Relaxed structures from a DFT study of a vacancy of O next to interstitial H in SiO2 (P3221)

They can include metastable forms, forms that only their symmetry keeps from distorting, and reference structures, such as a clean host or a free molecule. Many lattices were held, and may come from another functional. Learned potentials proposed many of the starting structures, and made any amorphous part.

A supercell with the defect (1 H, 95 O and 48 Si atoms, net moment 1 μB), relaxed in HSE06:
144
Lattice="-12.2981 4.2602 0 -2.4596 -12.7805 0 7.3788 4.2602 10.8321" pbc="T T T"
Si -6.09 -10.518 -0.001
Si -3.632 -6.238 0.019
Si -11.037 -2.041 0.043
Si -1.19 -1.993 0.032
Si -13.448 -6.174 0.056
O -7.093 -5.947 0.642
O -4.641 -1.751 0.627
O -7.12 2.465 0.561
O -4.65 -10.28 0.675
O -2.175 -6.019 0.669
O -12.01 -5.929 0.736
O -9.58 -1.797 0.678
O -12.022 2.495 0.656
O -9.548 -6.734 1.134
O -9.565 1.732 1.132
O -4.661 1.748 1.128
O -2.175 -10.97 1.183
O -4.648 -6.746 1.164
O -12.03 -2.597 1.186
O -7.098 -2.478 1.153
O -2.185 -2.494 1.191
Si -6.133 1.978 1.736
Si -3.638 -10.781 1.826
Si -1.179 -6.552 1.823
Si -10.979 -6.503 1.832
Si -6.109 -6.503 1.793
Si -8.546 -2.271 1.819
Si -3.657 -2.274 1.793
Si -11.004 1.989 1.802
O -11.499 -7.905 2.428
O -6.674 -7.895 2.367
O -4.194 -3.662 2.404
O -6.634 0.602 2.404
O -1.676 0.591 2.434
O -1.743 -7.913 2.467
O -9.022 -3.663 2.471
O 0.774 -3.642 2.463
O -6.105 3.121 2.872
O -3.593 -9.681 3.009
O -10.857 -5.442 3.042
O -6.018 -5.439 3.005
O -1.065 -5.436 2.98
O -8.483 -1.154 2.982
O -3.57 -1.178 2.97
O 1.392 -1.147 2.954
Si -7.591 -8.558 3.514
Si -2.649 -8.539 3.643
Si -5.073 -4.28 3.607
Si -0.132 -4.295 3.625
Si -2.597 -0.058 3.59
Si -7.531 -0.011 3.597
Si -9.967 4.253 3.592
Si -9.918 -4.291 3.656
O -8.5 -7.443 4.235
O -3.544 1.055 4.245
O 1.4 1.137 4.234
O -3.564 -7.398 4.321
O -10.851 -3.164 4.323
O -1.076 -3.183 4.302
O -6 -3.143 4.265
O -8.446 1.133 4.26
O -4.155 3.531 4.589
O -4.082 -4.871 4.732
O -1.644 -0.673 4.734
O -6.572 -0.63 4.737
O -1.684 -9.159 4.776
O -8.945 -4.91 4.787
O 0.831 -4.916 4.758
O -9.038 3.635 4.756
Si -3.612 2.22 5.344
Si -8.514 -6.331 5.407
Si 1.352 -6.272 5.446
Si -3.56 -6.221 5.432
Si -6.05 -2 5.402
Si -1.141 -2.033 5.429
Si 1.307 2.24 5.406
Si -8.518 2.26 5.41
O -2.086 -5.986 6.028
O -4.59 -1.749 6.028
O -2.156 2.494 5.987
O -7.046 -6.213 6.071
O 0.313 -1.772 6.066
O -9.501 -1.737 6.099
O -7.066 2.512 6.055
O 2.746 2.497 6.073
O 0.288 1.715 6.542
O -4.602 1.768 6.531
O 0.342 -6.751 6.609
O -7.039 -2.475 6.584
O -2.149 -2.489 6.602
O 2.779 -2.492 6.574
O -7.093 5.996 6.552
Si -6.011 -7.312 6.711
O -4.53 -6.638 6.662
Si -1.124 -6.496 7.221
Si 1.326 -2.257 7.224
Si -8.481 -2.224 7.249
Si -3.618 -2.247 7.217
Si -1.167 1.994 7.166
Si 3.77 2.01 7.219
Si -6.03 2.066 7.206
O -1.716 0.639 7.833
O -1.674 -7.871 7.85
O -8.989 -3.6 7.913
O -4.159 -3.616 7.861
O 0.814 -3.637 7.874
O 3.252 0.644 7.892
O -6.538 0.73 7.942
O -3.948 5.146 8.247
O -1.089 3.136 8.301
O 3.873 3.154 8.35
O -5.876 3.27 8.262
O -1.075 -5.376 8.38
O 3.913 -5.349 8.388
H -6.101 -5.117 8.434
O -3.569 -1.12 8.372
O 1.395 -1.137 8.381
Si 2.334 -8.497 9.029
Si -5.132 -4.203 9.015
Si -0.136 -4.242 9.029
Si -2.634 0.023 9.007
Si 2.311 0.011 9.037
Si -0.163 4.263 8.983
Si -7.495 0.069 9.059
Si -5.032 4.333 9.121
O -1.13 5.364 9.635
O 1.384 -7.362 9.66
O -1.061 -3.09 9.666
O 3.817 -3.079 9.674
O -5.957 -2.999 9.709
O 1.35 1.135 9.668
O -3.565 1.163 9.659
O -6.079 5.389 9.727
O -4.214 -4.917 10.142
O 0.762 3.632 10.145
O 0.785 -4.869 10.195
O -1.688 -0.592 10.16
O 3.24 -0.592 10.211
O 5.692 3.651 10.21
O -6.59 -0.527 10.254
O -4.228 3.611 10.313
Si -1.16 -1.963 10.816
Si 1.28 2.266 10.816
Si -1.212 6.493 10.777
